Relaxed surfaces of Zr3NbO (Pm-3m)

Miller indices refer to the conventional cell with roughly a = 4.5 Å. A slab's termination, or an adsorbate's site, needn't be the most stable one. Unless it was free, the lattice is the bulk crystal's, which may come from another functional.

A (100) slab (2 Nb, 2 O and 6 Zr atoms), relaxed in RPBE with the first 5 atoms held:
10
Lattice="4.5229 0 0 0 4.5229 0 0 0 21.7843" pbc="T T F"
Zr 2.261 0 9.761
Zr 0 2.261 9.761
O 2.261 2.261 9.761
Nb 0 0 12.023
Zr 2.261 2.261 12.023
Zr 2.261 2.261 7.522
Nb 0 0 7.768
Zr 2.261 0 14.147
Zr 0 2.261 14.147
O 2.261 2.261 14.435

A (100) slab (2 Nb, 2 O and 6 Zr atoms), relaxed in RPBE with the first 5 atoms held:
10
Lattice="4.5229 0 0 0 4.5229 0 0 0 21.7843" pbc="T T F"
Zr 2.261 2.261 6.272
Nb 0 0 6.518
Zr 2.261 0 8.511
Zr 0 2.261 8.511
O 2.261 2.261 8.511
Zr 2.261 2.261 10.791
Nb 0 0 10.992
Zr 2.261 0 13.018
Zr 0 2.261 13.018
O 2.261 2.261 13.283

A (100) slab (2 Nb, 2 O and 6 Zr atoms), relaxed in RPBE with the first 5 atoms held:
10
Lattice="4.5229 0 0 0 4.5229 0 0 0 21.7843" pbc="T T F"
O 2.261 2.261 6.099
Zr 2.261 0 6.387
Zr 0 2.261 6.387
Nb 0 0 8.511
Zr 2.261 2.261 8.511
O 2.261 2.261 10.781
Zr 2.261 0 10.864
Zr 0 2.261 10.864
Nb 0 0 12.846
Zr 2.261 2.261 13.078

A (100) slab with H added as an adsorbate (1 H, 4 Nb, 4 O and 12 Zr atoms), relaxed in RPBE with the first 10 atoms held:
21
Lattice="4.5229 4.5229 0 -4.5229 4.5229 0 0 0 21.7843" pbc="T T F"
O -2.261 2.261 6.099
O 2.261 2.261 6.099
Zr 0 2.261 6.387
Zr -2.261 4.523 6.387
Zr 2.261 4.523 6.387
Zr 0 6.784 6.387
Nb 0 0 8.511
Zr -2.261 2.261 8.511
Zr 2.261 2.261 8.511
Nb 0 4.523 8.511
Zr 0.011 2.265 10.823
O 2.257 2.257 10.789
Zr -2.258 4.534 10.823
Zr 2.263 4.519 10.836
Zr -0.004 6.786 10.836
O 2.258 6.781 10.766
Nb -0.04 4.482 12.76
Nb 4.459 4.459 12.902
Zr 2.255 6.778 13.029
Zr 2.322 2.322 13.094
H 3.512 3.512 14.322

A (100) slab with H added as an adsorbate (1 H, 4 Nb, 4 O and 12 Zr atoms), relaxed in RPBE with the first 10 atoms held:
21
Lattice="4.5229 4.5229 0 -4.5229 4.5229 0 0 0 21.7843" pbc="T T F"
O -2.261 2.261 6.099
O 2.261 2.261 6.099
Zr 0 2.261 6.387
Zr -2.261 4.523 6.387
Zr 2.261 4.523 6.387
Zr 0 6.784 6.387
Nb 0 0 8.511
Zr -2.261 2.261 8.511
Zr 2.261 2.261 8.511
Nb 0 4.523 8.511
O -2.262 2.261 10.791
O 2.262 2.261 10.79
Zr 0 6.784 10.822
Zr 0 2.261 10.888
Zr -2.261 4.523 10.854
Zr 2.262 4.523 10.854
Nb 0 0.055 12.847
Nb 0 4.468 12.847
H 0.014 2.261 13.136
Zr -2.12 6.784 13.097
Zr 2.115 6.784 13.097

A (100) slab with H added as an adsorbate (1 H, 4 Nb, 4 O and 12 Zr atoms), relaxed in RPBE with the first 10 atoms held:
21
Lattice="4.5229 4.5229 0 -4.5229 4.5229 0 0 0 21.7843" pbc="T T F"
O -2.261 2.261 6.099
O 2.261 2.261 6.099
Zr 0 2.261 6.387
Zr -2.261 4.523 6.387
Zr 2.261 4.523 6.387
Zr 0 6.784 6.387
Nb 0 0 8.511
Zr -2.261 2.261 8.511
Zr 2.261 2.261 8.511
Nb 0 4.523 8.511
Zr 0 2.536 10.715
O -2.274 6.756 10.813
O 2.274 6.756 10.813
Zr -2.533 4.498 10.877
Zr 2.533 4.498 10.877
Zr 0 6.535 10.923
Nb 0 4.613 12.837
Nb 0 8.848 13.014
Zr -1.864 2.235 13.082
Zr 1.864 2.235 13.082
H 0 1.491 14.059

A (100) slab (4 Nb, 4 O and 12 Zr atoms), relaxed in RPBE with the first 10 atoms held:
20
Lattice="4.5229 4.5229 0 -4.5229 4.5229 0 0 0 21.7843" pbc="T T F"
O -2.261 2.261 6.099
O 2.261 2.261 6.099
Zr 0 2.261 6.387
Zr -2.261 4.523 6.387
Zr 2.261 4.523 6.387
Zr 0 6.784 6.387
Nb 0 0 8.511
Zr -2.261 2.261 8.511
Zr 2.261 2.261 8.511
Nb 0 4.523 8.511
O -2.26 6.784 10.786
O 2.26 6.784 10.786
Zr 0 2.425 10.872
Zr -2.424 4.525 10.871
Zr 2.424 4.525 10.871
Zr 0 6.624 10.87
Nb 0 0.006 12.869
Nb 0 4.524 12.872
Zr -2.255 6.788 13.086
Zr 2.255 6.788 13.086
